Relaxed structures: P-3m1 MgI2(0001) on R-3c AlF3(01-12)

5 cells of MgI2(0001) on 3 of AlF3(01-12), with [1-100] along [20-2-1]; the film is strained by +0.9% and −4.7% in the plane and +1.3% along its normal. The learned potential PET-MAD placed the film on the substrate, for up to three pairs of terminations. DFT then relaxed up to 6 Å on each side of the interface, with the rest of the substrate held and the rest of the film rigid, and the same atoms of each slab alone.

The interface (36 Al, 108 F, 30 I and 15 Mg atoms), relaxed in r2SCAN+rVV10:
189
Lattice="4.7951 4.9969 0 -9.5902 4.9969 0 0 0 53.76" pbc="T T F"
F -0.484 1.122 6.572
F -5.279 6.119 6.572
F -0.484 6.119 6.572
F -8.485 4.502 7.898
F -3.69 4.502 7.898
F 1.106 4.502 7.898
F -3.277 2.048 7.953
F 1.519 2.048 7.953
F -3.277 7.045 7.953
Al 0.034 0.986 8.154
Al -4.761 5.983 8.154
Al 0.034 5.983 8.154
Al -2.402 3.463 8.502
Al 2.393 3.463 8.502
Al -2.402 8.46 8.502
F -6.164 4.879 8.616
F -1.369 4.879 8.616
F 3.426 4.879 8.616
F -0.945 2.482 8.664
F -5.74 7.479 8.664
F -0.945 7.479 8.664
F 0.468 0.884 10.007
F -4.327 5.881 10.007
F 0.468 5.881 10.007
F -2.943 3.39 10.147
F 1.852 3.39 10.147
F -2.943 8.387 10.147
F -1.443 1.811 11.448
F -5.755 4.304 11.445
F -0.96 4.304 11.445
F 3.835 4.304 11.445
F -6.238 6.808 11.448
F -1.443 6.808 11.448
Al 0.007 0.793 11.767
Al -2.393 3.288 11.847
Al 2.402 3.288 11.847
Al -4.788 5.79 11.767
Al 0.007 5.79 11.767
Al -2.393 8.285 11.847
F -3.839 2.273 12.164
F 0.956 2.273 12.164
F -8.149 4.771 12.164
F -3.354 4.771 12.164
F 1.441 4.771 12.164
F -3.839 7.269 12.164
F -0.485 0.692 13.543
F -1.913 3.191 13.543
F 2.882 3.191 13.543
F -5.28 5.689 13.543
F -0.485 5.689 13.543
F -1.913 8.187 13.543
F 1.441 1.61 14.923
F -3.839 4.108 14.923
F 0.956 4.108 14.923
F -3.354 6.607 14.923
F 1.441 6.607 14.923
F -3.839 9.105 14.923
Al 0 0.593 15.272
Al -2.398 3.092 15.272
Al 2.398 3.092 15.272
Al -4.795 5.59 15.272
Al 0 5.59 15.272
Al -2.398 8.088 15.272
F -0.957 2.075 15.621
F -6.236 4.573 15.621
F -1.441 4.573 15.621
F 3.354 4.573 15.621
F -5.752 7.072 15.621
F -0.957 7.072 15.621
F -2.882 2.993 17.001
F 1.913 2.993 17.001
F -9.106 5.491 17.001
F -4.311 5.491 17.001
F 0.485 5.491 17.001
F -2.882 7.99 17.001
F -1.441 1.412 18.38
F -5.752 3.911 18.38
F -0.957 3.911 18.38
F -6.236 6.409 18.38
F -1.441 6.409 18.38
F -5.752 8.908 18.38
Al 0 0.395 18.729
Al -2.398 2.894 18.729
Al 2.398 2.894 18.729
Al -4.795 5.392 18.729
Al 0 5.392 18.729
Al -2.398 7.891 18.729
F 0.957 1.877 19.078
F -8.149 4.376 19.078
F -3.354 4.376 19.078
F 1.441 4.376 19.078
F -3.839 6.874 19.078
F 0.956 6.874 19.078
F -0.485 0.297 20.458
F -1.913 2.795 20.458
F -5.28 5.293 20.458
F -0.485 5.293 20.458
F -6.708 7.792 20.458
F -1.913 7.792 20.458
F -3.825 3.698 21.835
F 0.973 3.703 21.837
F -8.126 6.211 21.817
F -3.334 6.21 21.83
F 1.461 6.211 21.825
F -3.821 8.701 21.839
Al 0.02 0.198 22.152
Al -2.386 2.689 22.231
Al 2.41 2.69 22.23
Al -4.778 5.189 22.151
Al 0.017 5.192 22.15
Al -2.385 7.686 22.232
F -0.93 1.677 22.546
F 3.383 4.173 22.55
F -5.726 6.669 22.541
F -0.933 6.67 22.546
F -6.212 4.173 22.551
F -1.415 4.172 22.553
F 0.567 5.093 23.85
F -9.02 5.104 23.855
F -4.245 5.078 23.855
F -2.855 2.588 23.988
F 1.928 2.596 23.983
F -2.854 7.595 23.988
F -1.424 1.002 25.346
F -1.014 3.597 25.337
F -6.236 5.994 25.329
F -1.434 5.994 25.304
F -5.804 8.601 25.3
F -5.814 3.589 25.39
Al -9.562 5.011 25.503
Al -4.784 5.006 25.505
Al 0.017 5.011 25.493
Al -2.414 2.496 25.824
Al 2.39 2.508 25.809
Al -2.428 7.477 25.82
F -3.906 6.421 26.036
F 0.903 6.42 26.043
F 0.927 1.42 26.052
F -3.488 3.969 26.082
F 1.301 3.966 26.088
F -3.496 8.953 26.105
F -1.886 2.405 27.399
F -1.924 7.326 27.398
F -6.626 7.453 27.372
I -5.174 3.41 29.983
I -1.357 4.408 29.991
I 2.462 5.338 29.97
I -8.119 6.341 30
I -4.253 7.373 29.976
Mg -2.962 2.691 31.655
Mg 0.87 3.689 31.68
Mg -5.844 5.699 31.68
Mg -2.01 6.706 31.655
Mg -4.895 9.674 31.691
I -0.742 2.016 33.366
I -7.437 4.003 33.37
I -3.599 5.018 33.36
I 0.228 6.02 33.356
I -6.491 8.004 33.383
I -5.211 3.279 36.929
I -1.375 4.279 36.929
I 2.462 5.278 36.929
I -8.088 6.277 36.929
I -4.252 7.277 36.929
Mg -2.974 2.609 38.624
Mg 0.862 3.609 38.624
Mg -5.851 5.607 38.624
Mg -2.015 6.607 38.624
Mg -4.893 9.605 38.624
I -0.738 1.938 40.315
I -7.451 3.937 40.315
I -3.615 4.937 40.315
I 0.221 5.936 40.315
I -6.492 7.935 40.315
I -5.219 3.224 43.84
I -1.383 4.223 43.84
I 2.453 5.222 43.84
I -8.096 6.222 43.84
I -4.26 7.221 43.84
Mg -2.982 2.55 45.526
Mg 0.854 3.55 45.526
Mg -5.859 5.548 45.526
Mg -2.023 6.548 45.526
Mg -4.9 9.546 45.526
I -0.745 1.878 47.208
I -3.622 4.876 47.208
I 0.214 5.875 47.208
I -6.499 7.874 47.208
I -2.663 8.873 47.208

The strained slab of P-3m1 MgI2(0001) alone (30 I and 15 Mg atoms), relaxed in r2SCAN+rVV10:
45
Lattice="4.7951 4.9969 0 -9.5902 4.9969 0 0 0 30.24" pbc="T T F"
I -5.235 3.342 6.54
I -1.395 4.343 6.536
I 2.442 5.341 6.537
I -8.106 6.343 6.537
I -4.274 7.339 6.535
Mg -2.996 2.669 8.221
Mg 0.841 3.669 8.224
Mg -5.871 5.667 8.224
Mg -2.039 6.666 8.223
Mg -4.911 9.664 8.222
I -0.76 1.99 9.908
I -7.47 3.989 9.911
I -3.635 4.988 9.91
I 0.199 5.992 9.906
I -6.511 7.989 9.908
I -5.234 3.268 13.427
I -1.398 4.268 13.427
I 2.438 5.267 13.427
I -8.111 6.266 13.427
I -4.275 7.266 13.427
Mg -2.998 2.598 15.121
Mg 0.839 3.598 15.121
Mg -5.875 5.596 15.121
Mg -2.038 6.596 15.121
Mg -4.916 9.594 15.121
I -0.761 1.928 16.812
I -7.474 3.926 16.812
I -3.638 4.926 16.812
I 0.198 5.925 16.812
I -6.515 7.924 16.812
I -5.242 3.213 20.337
I -1.406 4.212 20.337
I 2.43 5.212 20.337
I -8.119 6.211 20.337
I -4.283 7.21 20.337
Mg -3.005 2.539 22.023
Mg 0.831 3.539 22.023
Mg -5.882 5.537 22.023
Mg -2.046 6.537 22.023
Mg -4.923 9.535 22.023
I -0.768 1.867 23.705
I -3.645 4.865 23.705
I 0.191 5.864 23.705
I -6.522 7.863 23.705
I -2.686 8.863 23.705
